Relaxed crystal structures

Ba3LaS4 (P2/c), relaxed in r2SCAN+rVV10:
{"group": "P2/c", "cell": {"a": 7.665, "b": 8.827, "c": 7.601, "beta": 109.54}, "sites": [["Ba", "2e", 0, 0.1236, 0.25], ["Ba", "2e", 0, 0.6241, 0.25], ["Ba", "2f", 0.5, 0.376, 0.25], ["La", "2f", 0.5, 0.8767, 0.25], ["S", "4g", 0.2599, 0.361, 0.5128], ["S", "4g", 0.271, 0.1153, 0.9983]]}

Ba4Hf3S10 (I4/mmm), relaxed in r2SCAN+rVV10:
{"group": "I4/mmm", "cell": {"a": 4.962, "c": 35.46}, "sites": [["Ba", "4e", 0, 0, 0.2999], ["Ba", "4e", 0, 0, 0.4322], ["Hf", "2a", 0, 0, 0], ["Hf", "4e", 0, 0, 0.1425], ["S", "4c", 0, 0.5, 0], ["S", "4e", 0, 0, 0.0703], ["S", "4e", 0, 0, 0.2125], ["S", "8g", 0, 0.5, 0.1389]]}

Ba2HfS4 (I4/mmm), relaxed in r2SCANh:
{"group": "I4/mmm", "cell": {"a": 4.945, "c": 15.785}, "sites": [["Ba", "4e", 0, 0, 0.3578], ["Hf", "2a", 0, 0, 0], ["S", "4c", 0, 0.5, 0], ["S", "4e", 0, 0, 0.1621]]}

BaS3 (P21212), relaxed in r2SCAN+rVV10:
{"group": "P2_12_12", "cell": {"a": 8.424, "b": 9.987, "c": 5.043}, "sites": [["Ba", "2a", 0, 0, 0.0142], ["Ba", "2b", 0, 0.5, 0.9727], ["S", "4c", 0.1861, 0.2092, 0.5925], ["S", "4c", 0.2447, 0.0076, 0.5308], ["S", "4c", 0.2499, 0.2491, 0.9857]]}

PbCu2S2 (Pnma), relaxed in r2SCAN+rVV10:
{"group": "Pnma", "cell": {"a": 9.208, "b": 3.888, "c": 9.975}, "sites": [["Pb", "4c", 0.2535, 0.25, 0.1887], ["Cu", "4c", 0.0591, 0.25, 0.8963], ["Cu", "4c", 0.0748, 0.25, 0.451], ["S", "4c", 0.3307, 0.25, 0.4708], ["S", "4c", 0.477, 0.25, 0.8244]]}
